Relaxed structures from a DFT study of C on Ge's site at the 30° Shockley partial in Ge (Fd-3m)

They can include metastable forms and reference structures, such as a clean host or a free molecule. Learned potentials proposed many of the starting structures, and made any amorphous part.

The defect in the dipole's cell (CGe575, charge +2), relaxed in r2SCAN:
576
Lattice="21.4749 -19.7064 0.976 20.3655 19.7064 -0.8394 0 0 16.0607" pbc="T T T"
Ge 12.511 9.426 -0.34
Ge 28.775 10.243 -0.281
Ge 17.22 6.149 -0.165
Ge 26.496 6.959 -0.194
Ge 19.52 9.421 -0.153
Ge 26.472 9.41 -0.203
Ge 21.841 10.233 -0.151
Ge 14.845 10.253 -0.225
Ge 14.865 12.73 -0.207
Ge 21.945 2.862 -0.055
Ge 17.278 3.687 -0.094
Ge 24.249 3.685 -0.084
Ge 24.188 6.141 -0.14
Ge 19.543 6.959 -0.137
Ge 21.848 12.695 -0.118
Ge 17.208 13.525 -0.134
Ge 24.164 13.512 -0.148
Ge 17.263 15.989 -0.052
Ge 24.2 15.971 -0.076
Ge 19.603 16.811 -0.03
Ge 19.752 -0.415 0.089
Ge 15.2 0.405 0.076
Ge 22.054 0.404 0.065
Ge 12.932 -0.429 0.156
Ge 12.97 -2.902 0.289
Ge 26.916 -2.851 0.261
Ge 29.339 -6.933 0.423
Ge 31.687 -3.567 0.449
Ge 10.748 -6.304 0.461
Ge 31.669 -6.071 0.517
Ge 10.739 -3.896 0.459
Ge 8.411 -7.029 0.583
Ge 6.138 -2.899 0.7
Ge 34.048 -2.822 0.889
Ge 6.198 -0.411 0.877
Ge 3.938 0.43 0.98
Ge 41.245 -0.419 1.099
Ge 38.944 0.419 1.155
Ge 4.231 2.888 1.209
Ge 6.599 3.691 1.283
Ge 34.254 -0.382 1.372
Ge 6.648 6.16 1.371
Ge 34.554 3.768 1.504
Ge 34.585 6.205 1.547
Ge 8.996 6.946 1.58
Ge 29.981 6.961 1.646
Ge 11.345 10.277 1.637
Ge 32.255 2.975 1.71
Ge 13.708 6.14 1.745
Ge 29.956 9.413 1.68
Ge 9.595 -0.653 1.796
Ge 11.432 2.812 1.754
Ge 13.753 3.673 1.833
Ge 27.725 3.692 1.848
Ge 27.676 6.145 1.795
Ge 16.035 6.967 1.824
Ge 16.02 9.436 1.8
Ge 18.351 10.242 1.849
Ge 25.314 10.223 1.815
Ge 25.311 12.676 1.841
Ge 18.459 2.865 1.939
Ge 25.43 2.864 1.918
Ge 20.774 3.679 1.942
Ge 20.711 6.139 1.88
Ge 23.027 6.953 1.869
Ge 23 9.411 1.855
Ge 18.364 12.708 1.881
Ge 20.691 13.521 1.895
Ge 23.287 -0.412 2.048
Ge 30.103 -0.389 1.995
Ge 25.602 0.41 1.995
Ge 20.741 15.983 1.975
Ge 23.064 16.808 1.951
Ge 16.29 -0.42 2.136
Ge 11.746 0.384 2.136
Ge 18.593 0.408 2.095
Ge 18.752 -16.818 2.2
Ge 21.077 -15.99 2.175
Ge 21.081 -3.685 2.209
Ge 16.424 -2.878 2.228
Ge 23.398 -2.869 2.211
Ge 21.137 -13.528 2.256
Ge 16.526 -12.691 2.314
Ge 23.464 -12.709 2.269
Ge 16.53 -10.239 2.339
Ge 23.486 -10.244 2.302
Ge 18.842 -9.42 2.299
Ge 25.814 -9.43 2.347
Ge 18.821 -6.963 2.284
Ge 25.807 -6.963 2.325
Ge 14.175 -6.171 2.349
Ge 21.136 -6.145 2.272
Ge 14.129 -3.714 2.294
Ge 28.098 -3.676 2.314
Ge 28.135 -6.142 2.403
Ge 9.58 -3.011 2.433
Ge 30.416 -2.813 2.385
Ge 32.245 0.632 2.386
Ge 30.493 -10.272 2.509
Ge 11.9 -9.473 2.455
Ge 11.883 -7.031 2.478
Ge 32.842 -6.94 2.564
Ge 7.256 -6.225 2.61
Ge 7.275 -3.783 2.655
Ge 35.189 -6.159 2.78
Ge 7.571 0.377 2.803
Ge 35.24 -3.695 2.876
Ge 37.602 -2.893 2.949
Ge 2.805 -0.423 2.973
Ge 0.509 0.417 3.036
Ge 37.881 -0.437 3.185
Ge 35.629 0.402 3.295
Ge 7.798 2.825 3.273
Ge 35.696 2.886 3.457
Ge 10.173 6.084 3.624
Ge 33.432 7.009 3.573
Ge 10.17 3.587 3.686
Ge 31.104 3.874 3.688
Ge 31.098 6.279 3.691
Ge 12.507 6.943 3.724
Ge 12.51 9.429 3.676
Ge 28.801 10.208 3.726
Ge 26.516 6.959 3.815
Ge 26.482 9.412 3.809
Ge 14.846 10.246 3.801
Ge 14.866 12.719 3.831
Ge 14.948 2.855 3.884
Ge 28.874 2.886 3.859
Ge 17.27 3.683 3.923
Ge 24.266 3.677 3.928
Ge 17.212 6.147 3.851
Ge 24.206 6.136 3.871
Ge 19.537 6.958 3.878
Ge 19.518 9.421 3.86
Ge 21.84 10.235 3.863
Ge 21.852 12.698 3.893
Ge 17.205 13.522 3.896
Ge 24.172 13.514 3.863
Ge 24.219 15.976 3.932
Ge 28.914 0.416 3.984
Ge 21.959 2.863 3.957
Ge 17.26 15.985 3.988
Ge 19.595 16.809 4.001
Ge 19.814 -0.41 4.087
Ge 26.652 -0.414 4.076
Ge 15.077 0.401 4.124
Ge 22.123 0.406 4.062
Ge 22.21 -16.818 4.18
Ge 17.63 -15.98 4.233
Ge 24.552 -15.989 4.198
Ge 17.601 -3.693 4.235
Ge 24.57 -3.693 4.245
Ge 19.907 -2.869 4.206
Ge 12.767 -0.456 4.233
Ge 17.674 -13.522 4.304
Ge 24.619 -13.525 4.282
Ge 19.988 -12.703 4.273
Ge 26.958 -12.714 4.344
Ge 19.999 -10.242 4.305
Ge 22.319 -9.426 4.306
Ge 15.35 -6.973 4.346
Ge 22.3 -6.965 4.29
Ge 17.658 -6.15 4.293
Ge 24.622 -6.153 4.316
Ge 12.972 -2.905 4.31
Ge 26.886 -2.863 4.282
Ge 13.071 -10.266 4.436
Ge 26.988 -10.242 4.369
Ge 15.372 -9.425 4.356
Ge 29.337 -6.946 4.438
Ge 29.326 -9.43 4.489
Ge 10.703 -6.181 4.483
Ge 31.673 -6.092 4.535
Ge 10.682 -3.715 4.49
Ge 31.686 -3.599 4.466
Ge 8.413 -7.042 4.595
Ge 6.18 -2.929 4.705
Ge 6.387 -0.46 4.822
Ge 34.071 -2.855 4.879
Ge 4.078 0.407 4.942
Ge 32.312 0.629 4.936
Ge 41.206 -0.425 5.183
Ge 4.251 2.876 5.211
Ge 34.443 -0.427 5.279
Ge 38.915 0.416 5.267
Ge 6.612 3.68 5.277
Ge 6.655 6.151 5.376
Ge 34.585 3.774 5.484
Ge 32.293 2.978 5.603
Ge 34.595 6.21 5.555
Ge 9 6.941 5.591
Ge 29.967 6.993 5.749
Ge 29.951 9.435 5.742
Ge 11.343 10.274 5.656
Ge 11.4 2.794 5.783
Ge 13.697 6.127 5.764
Ge 27.667 6.153 5.826
Ge 16.028 6.955 5.844
Ge 16.02 9.425 5.821
Ge 25.313 10.221 5.826
Ge 30.269 -0.371 5.921
Ge 18.464 2.866 5.948
Ge 13.735 3.654 5.852
Ge 27.716 3.698 5.867
Ge 20.715 6.14 5.89
Ge 23.03 6.952 5.876
Ge 23 9.409 5.865
Ge 18.352 10.233 5.865
Ge 18.372 12.698 5.897
Ge 25.306 12.673 5.859
Ge 20.698 13.517 5.909
Ge 25.423 2.865 5.951
Ge 20.777 3.68 5.951
Ge 20.754 15.978 5.989
Ge 23.079 16.807 5.961
Ge 16.333 -0.419 6.1
Ge 23.248 -0.416 6.115
Ge 18.628 0.409 6.074
Ge 25.545 0.409 6.093
Ge 18.747 -16.817 6.23
Ge 21.072 -15.986 6.202
Ge 21.074 -3.688 6.229
Ge 16.432 -2.878 6.234
Ge 23.387 -2.873 6.233
Ge 21.135 -13.524 6.277
Ge 16.534 -12.685 6.324
Ge 23.461 -12.703 6.289
Ge 23.485 -10.239 6.319
Ge 18.843 -9.419 6.317
Ge 18.818 -6.962 6.305
Ge 25.811 -6.958 6.339
Ge 21.131 -6.147 6.291
Ge 14.137 -3.714 6.314
Ge 28.106 -3.663 6.327
Ge 11.573 0.358 6.256
Ge 16.532 -10.234 6.355
Ge 11.901 -9.468 6.448
Ge 25.816 -9.425 6.365
Ge 11.888 -7.03 6.445
Ge 14.182 -6.17 6.358
Ge 28.142 -6.135 6.414
Ge 30.438 -2.805 6.393
Ge 30.493 -10.279 6.525
Ge 32.833 -6.946 6.589
Ge 7.251 -6.237 6.627
Ge 9.547 -3.002 6.58
Ge 7.253 -3.796 6.701
Ge 35.175 -6.152 6.811
Ge 35.211 -3.68 6.914
Ge 2.883 -0.424 6.941
Ge 7.384 0.414 6.923
Ge 37.57 -2.881 6.977
Ge 0.59 0.417 7.024
Ge 9.524 -0.648 7.251
Ge 37.701 -0.412 7.265
Ge 7.761 2.847 7.307
Ge 35.388 0.454 7.405
Ge 35.646 2.917 7.487
Ge 10.164 6.087 7.644
Ge 33.438 7.007 7.587
Ge 10.151 3.593 7.708
Ge 31.177 3.658 7.715
Ge 31.156 6.131 7.714
Ge 12.503 6.939 7.741
Ge 12.511 9.423 7.69
Ge 26.496 6.963 7.834
Ge 26.472 9.413 7.826
Ge 14.846 10.247 7.817
Ge 28.779 10.236 7.754
Ge 14.868 12.723 7.847
Ge 14.962 2.855 7.895
Ge 28.876 2.891 7.876
Ge 17.279 3.686 7.935
Ge 24.248 3.683 7.945
Ge 17.221 6.148 7.865
Ge 24.19 6.14 7.89
Ge 19.544 6.958 7.891
Ge 19.522 9.42 7.877
Ge 21.843 10.232 7.878
Ge 21.849 12.694 7.911
Ge 17.21 13.521 7.904
Ge 24.165 13.511 7.881
Ge 29.125 0.45 7.968
Ge 21.944 2.862 7.975
Ge 17.267 15.984 7.991
Ge 24.202 15.97 7.954
Ge 19.607 16.809 8.009
Ge 19.76 -0.413 8.121
Ge 26.807 -0.411 8.077
Ge 15.201 0.404 8.104
Ge 22.064 0.405 8.1
Ge 22.234 -16.817 8.188
Ge 24.57 -15.99 8.202
Ge 19.897 -2.871 8.226
Ge 12.933 -0.43 8.184
Ge 17.607 -15.986 8.256
Ge 17.663 -13.525 8.322
Ge 24.627 -13.527 8.291
Ge 19.981 -12.705 8.292
Ge 19.999 -10.243 8.321
Ge 22.319 -9.425 8.323
Ge 22.305 -6.962 8.305
Ge 17.646 -6.15 8.311
Ge 24.628 -6.148 8.331
Ge 17.592 -3.691 8.254
Ge 24.575 -3.685 8.26
Ge 12.971 -2.902 8.319
Ge 26.899 -2.866 8.298
Ge 26.967 -12.721 8.354
Ge 26.989 -10.248 8.383
Ge 15.366 -9.431 8.373
Ge 15.338 -6.978 8.365
Ge 13.054 -10.251 8.453
Ge 29.325 -9.432 8.503
Ge 29.329 -6.947 8.455
Ge 10.748 -6.305 8.491
Ge 10.739 -3.897 8.489
Ge 31.662 -3.59 8.492
Ge 8.413 -7.034 8.615
Ge 31.661 -6.087 8.555
Ge 6.14 -2.9 8.728
Ge 34.023 -2.813 8.919
Ge 6.2 -0.413 8.905
Ge 3.94 0.429 9.01
Ge 41.259 -0.423 9.158
Ge 38.962 0.415 9.236
Ge 4.231 2.887 9.24
Ge 6.599 3.69 9.313
Ge 6.648 6.158 9.403
Ge 34.207 -0.369 9.461
Ge 34.561 3.765 9.542
Ge 34.585 6.204 9.578
Ge 8.996 6.944 9.612
Ge 29.973 6.977 9.718
Ge 29.952 9.424 9.733
Ge 11.347 10.27 9.668
Ge 9.595 -0.653 9.822
Ge 11.432 2.811 9.783
Ge 32.27 2.954 9.798
Ge 13.709 6.138 9.775
Ge 27.666 6.161 9.83
Ge 16.023 9.429 9.835
Ge 25.313 10.225 9.844
Ge 13.753 3.671 9.862
Ge 27.703 3.711 9.877
Ge 20.711 6.139 9.91
Ge 16.037 6.962 9.856
Ge 23.025 6.954 9.898
Ge 23 9.411 9.884
Ge 18.353 10.239 9.88
Ge 18.369 12.703 9.914
Ge 25.312 12.677 9.871
Ge 20.695 13.517 9.927
Ge 18.458 2.864 9.968
Ge 25.418 2.867 9.954
Ge 20.772 3.68 9.972
Ge 20.747 15.979 10.009
Ge 23.069 16.806 9.983
Ge 23.281 -0.412 10.099
Ge 30.116 -0.389 10.097
Ge 18.592 0.407 10.124
Ge 25.591 0.412 10.063
Ge 18.766 -16.819 10.232
Ge 21.086 -15.989 10.207
Ge 21.078 -3.685 10.244
Ge 23.394 -2.869 10.248
Ge 16.289 -0.419 10.165
Ge 11.746 0.384 10.165
Ge 21.14 -13.527 10.289
Ge 16.528 -12.691 10.346
Ge 23.465 -12.709 10.301
Ge 23.485 -10.245 10.334
Ge 18.842 -9.42 10.331
Ge 18.82 -6.963 10.317
Ge 21.135 -6.145 10.305
Ge 14.129 -3.712 10.325
Ge 28.087 -3.682 10.347
Ge 16.424 -2.878 10.259
Ge 16.53 -10.239 10.371
Ge 25.813 -9.431 10.378
Ge 25.802 -6.966 10.356
Ge 14.175 -6.169 10.382
Ge 28.13 -6.148 10.435
Ge 30.403 -2.826 10.431
Ge 30.493 -10.275 10.541
Ge 11.899 -9.467 10.491
Ge 11.882 -7.026 10.512
Ge 9.58 -3.01 10.463
Ge 32.842 -6.95 10.595
Ge 7.256 -6.224 10.639
Ge 7.276 -3.783 10.684
Ge 32.225 0.644 10.695
Ge 35.178 -6.135 10.821
Ge 7.573 0.376 10.832
Ge 35.208 -3.655 10.922
Ge 37.587 -2.893 10.982
Ge 2.819 -0.426 11.01
Ge 0.53 0.417 11.078
Ge 37.84 -0.439 11.25
Ge 7.798 2.825 11.303
Ge 35.576 0.411 11.371
Ge 35.725 2.887 11.478
Ge 33.432 7.005 11.604
Ge 10.171 3.586 11.717
Ge 31.107 3.843 11.746
Ge 10.174 6.083 11.655
Ge 31.108 6.258 11.75
Ge 12.512 9.426 11.707
Ge 12.509 6.94 11.755
Ge 26.507 6.965 11.85
Ge 26.478 9.417 11.842
Ge 14.846 10.248 11.83
Ge 28.793 10.224 11.765
Ge 14.947 2.855 11.914
Ge 28.857 2.912 11.878
Ge 17.213 6.143 11.882
Ge 24.199 6.141 11.903
Ge 19.537 6.956 11.908
Ge 19.52 9.419 11.891
Ge 21.841 10.234 11.893
Ge 14.865 12.724 11.857
Ge 21.855 12.696 11.924
Ge 17.206 13.522 11.924
Ge 24.174 13.513 11.894
Ge 28.933 0.457 12.036
Ge 21.952 2.864 11.99
Ge 17.27 3.68 11.954
Ge 24.256 3.683 11.961
Ge 17.257 15.984 12.013
Ge 24.222 15.974 11.964
Ge 19.594 16.807 12.029
Ge 19.803 -0.412 12.121
Ge 26.675 -0.41 12.138
Ge 22.106 0.407 12.098
Ge 22.217 -16.817 12.213
Ge 24.556 -15.988 12.23
Ge 19.903 -2.871 12.239
Ge 15.075 0.401 12.153
Ge 17.651 -15.976 12.259
Ge 17.676 -13.522 12.335
Ge 24.621 -13.524 12.313
Ge 19.99 -12.7 12.305
Ge 20.001 -10.24 12.336
Ge 22.321 -9.422 12.338
Ge 22.304 -6.961 12.323
Ge 17.655 -6.153 12.325
Ge 24.627 -6.146 12.349
Ge 17.598 -3.695 12.267
Ge 24.574 -3.687 12.28
Ge 12.971 -2.904 12.341
Ge 26.894 -2.856 12.319
Ge 12.764 -0.455 12.263
Ge 26.959 -12.713 12.376
Ge 26.988 -10.242 12.4
Ge 15.369 -9.429 12.388
Ge 15.348 -6.976 12.378
Ge 13.069 -10.269 12.469
Ge 29.324 -9.432 12.521
Ge 29.334 -6.95 12.468
Ge 10.701 -6.176 12.515
Ge 10.681 -3.712 12.521
Ge 31.678 -3.633 12.486
Ge 8.408 -7.031 12.63
Ge 31.669 -6.115 12.562
Ge 6.182 -2.928 12.735
Ge 33.995 -2.756 12.896
Ge 6.395 -0.46 12.853
C 32.305 0.678 12.896
Ge 4.09 0.407 12.974
Ge 41.211 -0.427 13.212
Ge 4.254 2.877 13.243
Ge 34.085 -0.242 13.254
Ge 38.922 0.42 13.294
Ge 6.614 3.681 13.308
Ge 6.658 6.152 13.407
Ge 32.306 2.665 13.508
Ge 34.551 3.692 13.491
Ge 34.56 6.15 13.579
Ge 9.002 6.942 13.622
Ge 11.346 10.274 13.686
Ge 30.573 -0.203 13.775
Ge 11.4 2.794 13.814
Ge 13.697 6.127 13.796
Ge 29.961 6.999 13.779
Ge 16.021 9.423 13.847
Ge 29.948 9.44 13.772
Ge 13.735 3.654 13.883
Ge 27.712 3.702 13.901
Ge 20.713 6.141 13.922
Ge 27.662 6.155 13.855
Ge 16.029 6.954 13.873
Ge 23.027 6.954 13.909
Ge 22.998 9.41 13.898
Ge 18.352 10.233 13.895
Ge 25.311 10.222 13.86
Ge 18.373 12.697 13.925
Ge 25.305 12.673 13.892
Ge 20.699 13.516 13.938
Ge 18.462 2.866 13.98
Ge 25.419 2.869 13.979
Ge 20.774 3.681 13.984
Ge 20.755 15.977 14.016
Ge 23.08 16.807 13.99
Ge 16.326 -0.42 14.132
Ge 23.236 -0.417 14.144
Ge 18.619 0.409 14.106
Ge 25.529 0.413 14.125
Ge 21.078 -15.981 14.233
Ge 18.754 -16.814 14.262
Ge 21.14 -13.518 14.308
Ge 23.467 -12.693 14.32
Ge 23.496 -10.226 14.35
Ge 18.831 -9.434 14.347
Ge 18.811 -6.973 14.336
Ge 21.126 -6.152 14.323
Ge 14.135 -3.715 14.345
Ge 21.07 -3.692 14.261
Ge 16.429 -2.878 14.265
Ge 23.384 -2.873 14.265
Ge 11.573 0.358 14.288
Ge 16.507 -12.722 14.352
Ge 16.517 -10.26 14.384
Ge 25.83 -9.403 14.395
Ge 25.836 -6.927 14.37
Ge 14.181 -6.171 14.389
Ge 28.177 -6.084 14.443
Ge 28.165 -3.588 14.354
Ge 30.527 -2.689 14.393
Ge 11.899 -9.468 14.479
Ge 11.887 -7.03 14.475
Ge 30.495 -10.277 14.555
Ge 32.835 -6.946 14.617
Ge 9.547 -3 14.612
Ge 7.247 -6.229 14.66
Ge 7.252 -3.79 14.734
Ge 35.167 -6.12 14.817
Ge 35.191 -3.634 14.905
Ge 37.559 -2.874 14.992
Ge 2.89 -0.425 14.968
Ge 0.6 0.419 15.045
Ge 7.386 0.414 14.956
Ge 37.639 -0.401 15.238
Ge 9.526 -0.647 15.287
Ge 7.762 2.847 15.338
Ge 35.303 0.473 15.356
Ge 35.638 2.918 15.514
Ge 31.207 3.575 15.645
Ge 33.435 6.989 15.608
Ge 10.152 3.593 15.74
Ge 10.165 6.088 15.674
Ge 31.169 6.075 15.693
Ge 12.503 6.942 15.772
Ge 29.2 0.445 15.889
Ge 14.962 2.855 15.927
Ge 28.889 2.879 15.894
Ge 26.849 -0.401 16.057
Ge 22.234 -16.815 16.219
Ge 24.571 -15.987 16.233
Ge 17.601 -15.986 16.282
Ge 24.63 -13.523 16.321
Ge 19.978 -12.705 16.32
Ge 22.31 -6.959 16.334
Ge 17.643 -6.154 16.341
Ge 17.589 -3.694 16.283
Ge 24.588 -3.678 16.285
Ge 19.894 -2.872 16.255
Ge 17.658 -13.527 16.351
Ge 26.969 -12.716 16.384
Ge 19.999 -10.243 16.35
Ge 26.994 -10.241 16.412
Ge 15.362 -9.439 16.401
Ge 22.321 -9.422 16.352
Ge 15.336 -6.984 16.394
Ge 24.636 -6.141 16.36
Ge 13.053 -10.264 16.478
Ge 29.33 -9.422 16.531
